Relaxed point defects in GaMoO3 (C2/c)

Each is one defect in a periodic cell, named by the atoms that it adds and removes. Nearby atoms may have rearranged, and its site needn't be the most stable one. Unless it was free, the lattice is the bulk crystal's, which may come from another functional.

One O vacancy (Ga24Mo24O71), relaxed in r2SCAN+U:
119
Lattice="-10.9672 -0.0227 0.0203 4.645 -0.0666 -10.4769 -1.5126 -13.4799 15.6058" pbc="T T T"
O 2.667 -0.642 -9.575
Mo -1.397 -0.91 -9.177
O -5.459 -0.683 -8.7
O -6.635 -2.341 -7.027
O -1.124 -0.821 -7.022
Ga -5.671 -0.807 -6.858
Mo -2.531 -2.417 -6.578
Ga 0.717 -0.62 -6.472
O 1.518 -2.263 -6.094
O -3.98 -0.84 -6.091
O 0.446 -0.467 -4.582
O -2.289 -2.274 -4.468
O -5.194 -5.166 -4.379
O 3.135 -3.733 -4.396
Ga -1.366 -3.839 -4.291
Mo 1.733 -5.389 -3.986
Mo 1.709 -2.1 -3.997
Mo -3.707 -0.882 -3.925
Ga -6.133 -3.808 -3.613
O -2.34 -5.168 -3.522
O 0.322 -3.752 -3.517
O -7.79 -0.642 -3.479
O -5.143 -2.283 -3.447
O -9.012 -2.287 -1.859
O -3.493 -6.842 -1.835
O 1.991 -5.315 -1.809
O -6.336 -3.937 -1.764
Ga -2.534 -5.296 -1.674
O -3.463 -0.798 -1.746
Ga -8.01 -0.786 -1.634
Mo 0.58 -6.924 -1.391
Mo 0.569 -3.676 -1.334
Mo -4.885 -2.405 -1.341
Ga -7.291 -5.276 -0.992
O -0.838 -5.338 -0.913
O -3.475 -3.957 -0.895
O -6.313 -0.824 -0.873
Ga -1.781 -0.711 -0.946
O -6.321 -6.818 -0.806
O -0.838 -2.274 -0.774
O 0.832 -6.776 0.709
O -2.029 -9.672 0.812
O -4.644 -8.256 0.827
O 0.849 -3.72 0.837
O -4.64 -2.262 0.759
Ga 1.789 -8.315 0.911
O -7.504 -5.14 0.855
Ga -3.682 -3.802 0.951
Mo -6.063 -9.89 1.269
Mo -6.081 -6.675 1.302
Mo -0.569 -5.362 1.254
Mo -0.58 -2.131 1.322
Ga -2.949 -8.313 1.594
Ga -8.431 -3.786 1.641
O 0.82 -9.64 1.685
O -7.496 -8.28 1.73
O -4.647 -5.136 1.722
O -1.994 -3.742 1.735
O -1.987 -6.774 1.753
O -7.464 -2.251 1.798
O -0.326 -11.33 3.356
O -5.821 -9.825 3.44
O -3.168 -8.437 3.439
O -5.829 -6.804 3.407
O -0.319 -5.281 3.432
Ga 0.609 -9.778 3.53
O -8.629 -3.907 3.488
Ga -4.861 -5.265 3.567
Mo -7.237 -11.45 3.832
Mo -7.254 -8.208 3.913
Mo -1.737 -6.881 3.858
Mo -1.748 -3.646 3.909
Ga -4.126 -9.77 4.223
O -8.671 -9.866 4.329
O -0.322 -8.429 4.307
O -3.165 -5.297 4.327
Ga -9.604 -5.235 4.253
O -5.792 -3.918 4.342
O -3.146 -11.3 4.412
O -8.656 -6.789 4.442
O -7.019 -11.321 5.943
O -1.482 -12.753 6.047
O -1.5 -6.735 5.962
Ga -6.012 -12.834 6.125
O -4.354 -9.635 6.067
O -7.022 -8.275 6.08
Ga -0.542 -8.275 6.15
Mo -2.901 -11.175 6.509
Mo -8.444 -9.943 6.491
Mo -8.419 -6.651 6.542
Ga -5.305 -8.283 6.821
O -4.329 -12.766 6.917
O -1.498 -9.604 6.93
Ga 0.139 -12.953 7.035
O -9.823 -8.273 6.969
O -4.342 -6.739 6.981
O 1.098 -11.356 7.061
O -2.567 -11.338 8.619
O -8.153 -9.831 8.66
O -5.51 -8.403 8.671
Ga -1.691 -9.743 8.772
Mo -4.052 -12.704 9.091
Mo -9.509 -11.37 9.146
Mo -9.565 -8.162 9.144
Ga -6.439 -9.748 9.449
O -8.167 -12.96 9.54
O -2.646 -8.411 9.542
O -5.475 -11.284 9.623
O -10.965 -9.813 9.579
O -9.285 -11.244 11.228
O -3.803 -12.719 11.252
Ga -8.32 -12.792 11.401
Mo -5.228 -11.139 11.733
Ga -2.079 -12.762 11.952
O -6.639 -12.738 12.171
O -1.174 -11.19 12.194
O -2.284 -12.941 13.804
Mo -6.387 -12.66 14.362
O -10.434 -12.901 14.756

One Ga vacancy (Ga23Mo24O72, net moment 1 μB), relaxed in r2SCAN+U:
119
Lattice="-10.9672 -0.0227 0.0203 4.645 -0.0666 -10.4769 -1.5126 -13.4799 15.6058" pbc="T T T"
O 2.656 -0.633 -9.6
Mo -1.43 -0.881 -9.151
O -5.528 -0.957 -8.816
O -6.773 -2.313 -7.08
O -1.143 -0.856 -6.968
Ga -5.684 -0.79 -6.979
Mo -2.575 -2.434 -6.575
Ga 0.529 -0.763 -6.195
O -4.025 -0.866 -6.135
O 1.454 -2.326 -5.988
O -2.299 -2.261 -4.463
O -5.205 -5.171 -4.382
O 3.141 -3.752 -4.371
Ga -1.38 -3.826 -4.285
O 0.379 -0.534 -4.346
Mo 1.728 -5.394 -3.976
Mo -3.734 -0.867 -3.962
Mo 1.73 -2.16 -3.903
Ga -6.12 -3.805 -3.602
O -2.347 -5.156 -3.513
O 0.298 -3.767 -3.476
O -7.707 -0.763 -3.527
O -5.111 -2.302 -3.438
O -3.514 -6.827 -1.841
O 1.982 -5.291 -1.795
O -6.338 -3.923 -1.752
O -9.037 -2.232 -1.759
O -3.453 -0.785 -1.779
Ga -2.549 -5.292 -1.667
Ga -7.991 -0.743 -1.659
Mo 0.569 -6.918 -1.381
Mo 0.568 -3.688 -1.314
Mo -4.889 -2.392 -1.326
Ga -7.292 -5.266 -0.983
Ga -1.813 -0.694 -0.961
O -0.848 -5.325 -0.905
O -3.448 -3.93 -0.879
O -6.327 -0.8 -0.863
O -6.326 -6.807 -0.811
O -0.843 -2.259 -0.697
O 0.807 -6.773 0.724
O -2.064 -9.672 0.802
O -4.679 -8.285 0.817
O 0.818 -3.713 0.841
O -4.626 -2.248 0.756
Ga 1.775 -8.311 0.907
O -7.531 -5.147 0.86
Ga -3.682 -3.78 0.971
Mo -6.085 -9.921 1.251
Mo -6.089 -6.673 1.292
Mo -0.592 -5.364 1.269
Mo -0.567 -2.091 1.267
Ga -2.978 -8.318 1.587
Ga -8.447 -3.772 1.634
O 0.806 -9.638 1.672
O -7.496 -8.287 1.715
O -4.64 -5.131 1.727
O -2.022 -6.772 1.752
O -1.974 -3.693 1.771
O -7.42 -2.298 1.818
O -0.291 -11.358 3.362
O -5.866 -9.912 3.437
O -3.222 -8.44 3.43
O -5.833 -6.816 3.392
O -0.352 -5.289 3.441
Ga 0.608 -9.78 3.519
O -8.692 -3.897 3.478
Ga -4.88 -5.27 3.57
Mo -7.103 -11.566 3.939
Mo -7.271 -8.206 3.893
Mo -1.769 -6.895 3.859
Mo -1.779 -3.661 3.941
Ga -4.141 -9.8 4.217
Ga -9.631 -5.242 4.248
O -8.671 -9.851 4.303
O -0.338 -8.434 4.295
O -3.191 -5.32 4.345
O -3.128 -11.288 4.397
O -8.656 -6.779 4.427
O -5.819 -3.934 4.353
O -7.178 -11.297 5.685
O -1.496 -12.743 6.004
O -4.426 -9.654 6.047
O -1.503 -6.726 5.954
Ga -0.553 -8.274 6.142
O -7.005 -8.23 6.058
Mo -8.442 -9.854 6.435
Mo -2.967 -11.204 6.521
Mo -8.416 -6.63 6.534
Ga 0.169 -12.781 6.787
Ga -5.3 -8.275 6.827
O 1.133 -11.235 6.933
O -1.525 -9.573 6.924
O -4.205 -12.795 6.989
O -9.82 -8.247 6.95
O -4.338 -6.736 6.992
O 0.003 -12.934 8.626
O -2.627 -11.297 8.635
O -8.15 -9.786 8.624
O -5.513 -8.388 8.674
Ga -1.721 -9.731 8.754
Mo -4.089 -12.695 9.053
Mo -9.562 -11.393 9.062
Mo -9.576 -8.169 9.132
Ga -6.463 -9.744 9.433
O -8.117 -12.925 9.457
O -2.647 -8.377 9.542
O -5.475 -11.255 9.64
O -10.995 -9.807 9.57
O -9.376 -11.321 11.168
Ga -8.353 -12.839 11.315
O -3.819 -12.697 11.32
Mo -5.26 -11.134 11.731
Ga -2.132 -12.728 12.044
O -6.679 -12.737 12.138
O -1.217 -11.159 12.416
O -2.178 -12.95 13.92
O -10.317 -12.622 14.214
Mo -6.415 -12.646 14.325

One Mo vacancy (Ga24Mo23O72, net moment 2 μB), relaxed in r2SCAN+U:
119
Lattice="-10.9672 -0.0227 0.0203 4.645 -0.0666 -10.4769 -1.5126 -13.4799 15.6058" pbc="T T T"
O 2.642 -0.648 -9.592
Mo -1.396 -0.934 -9.179
O -5.476 -0.672 -8.718
O -6.669 -2.314 -7.028
O -1.147 -0.852 -6.995
Ga -5.69 -0.785 -6.877
Mo -2.576 -2.449 -6.583
Ga 0.526 -0.803 -6.174
O -4.003 -0.846 -6.102
O 1.478 -2.352 -6.011
O -2.336 -2.316 -4.48
O -5.102 -5.202 -4.381
O 3.193 -3.783 -4.409
Ga -1.388 -3.869 -4.3
O 0.307 -0.669 -4.322
Mo 1.743 -5.412 -3.991
Mo 1.74 -2.219 -3.917
Mo -3.721 -0.885 -3.94
Ga -6.078 -3.856 -3.616
O -2.385 -5.204 -3.549
O 0.294 -3.802 -3.495
O -5.132 -2.304 -3.453
O -7.783 -0.693 -3.51
O -3.495 -6.859 -1.894
O 1.994 -5.329 -1.809
O -6.299 -3.972 -1.773
O -8.945 -2.358 -1.8
O -3.46 -0.79 -1.764
Ga -2.536 -5.318 -1.694
Ga -7.996 -0.807 -1.659
Mo 0.592 -6.953 -1.384
Mo 0.571 -3.708 -1.325
Mo -4.876 -2.416 -1.35
Ga -7.279 -5.302 -1.004
Ga -1.787 -0.717 -0.955
O -0.845 -5.363 -0.921
O -3.451 -3.961 -0.909
O -6.309 -0.837 -0.872
O -6.316 -6.834 -0.814
O -0.804 -2.246 -0.792
O 0.834 -6.805 0.721
O -1.997 -9.684 0.839
O -4.653 -8.294 0.824
O -7.5 -5.148 0.842
O 0.832 -3.73 0.841
O -4.63 -2.271 0.751
Ga 1.791 -8.355 0.899
Ga -3.677 -3.82 0.939
Mo -6.064 -9.934 1.225
Mo -0.577 -5.394 1.249
Mo -6.077 -6.702 1.284
Mo -0.582 -2.137 1.318
O 0.807 -9.679 1.642
Ga -2.957 -8.345 1.582
Ga -8.433 -3.805 1.618
O -7.486 -8.317 1.697
O -2.011 -6.79 1.734
O -4.652 -5.14 1.706
O -1.99 -3.752 1.73
O -7.478 -2.258 1.79
O -0.352 -11.321 3.362
O -5.869 -9.923 3.408
O -3.203 -8.455 3.429
O -5.827 -6.807 3.383
O -0.324 -5.301 3.431
Ga 0.652 -9.795 3.517
O -8.652 -3.931 3.465
Ga -4.864 -5.276 3.552
Mo -1.751 -6.911 3.84
Mo -7.261 -8.229 3.886
Mo -1.745 -3.672 3.91
Mo -7.283 -11.423 3.967
O -8.599 -9.855 4.122
Ga -4.164 -9.786 4.2
Ga -9.606 -5.267 4.238
O -0.31 -8.443 4.283
O -3.165 -5.311 4.315
O -5.805 -3.927 4.333
O -3.196 -11.323 4.389
O -8.668 -6.82 4.447
O -6.964 -11.348 5.803
O -1.523 -6.756 5.927
O -1.514 -12.748 6.017
O -4.403 -9.629 6.04
O -6.927 -7.927 5.979
Ga -5.973 -12.878 6.085
Ga -0.506 -8.269 6.125
Mo -2.929 -11.151 6.485
Mo -8.404 -6.753 6.518
Ga 0.155 -12.825 6.823
Ga -5.32 -8.261 6.825
O -4.315 -12.78 6.913
O -1.454 -9.622 6.903
O -9.891 -7.938 7.02
O -4.299 -6.751 7.005
O 1.152 -11.3 7.104
O -2.638 -11.304 8.58
O 0.005 -12.973 8.67
Ga -1.677 -9.763 8.745
O -5.506 -8.422 8.669
O -8.192 -9.816 8.84
Mo -9.505 -11.39 8.964
Mo -4.072 -12.693 9.096
Mo -9.545 -8.203 9.124
Ga -6.481 -9.763 9.443
O -8.136 -12.868 9.479
O -10.931 -9.911 9.531
O -2.606 -8.419 9.528
O -5.469 -11.283 9.628
O -9.344 -11.283 11.124
O -3.787 -12.729 11.267
Ga -8.371 -12.796 11.354
Mo -5.244 -11.148 11.733
Ga -2.094 -12.755 12.039
O -6.684 -12.755 12.141
O -1.107 -11.25 12.267
O -2.334 -12.815 13.912
Mo -6.417 -12.654 14.321
O -10.472 -12.962 14.715
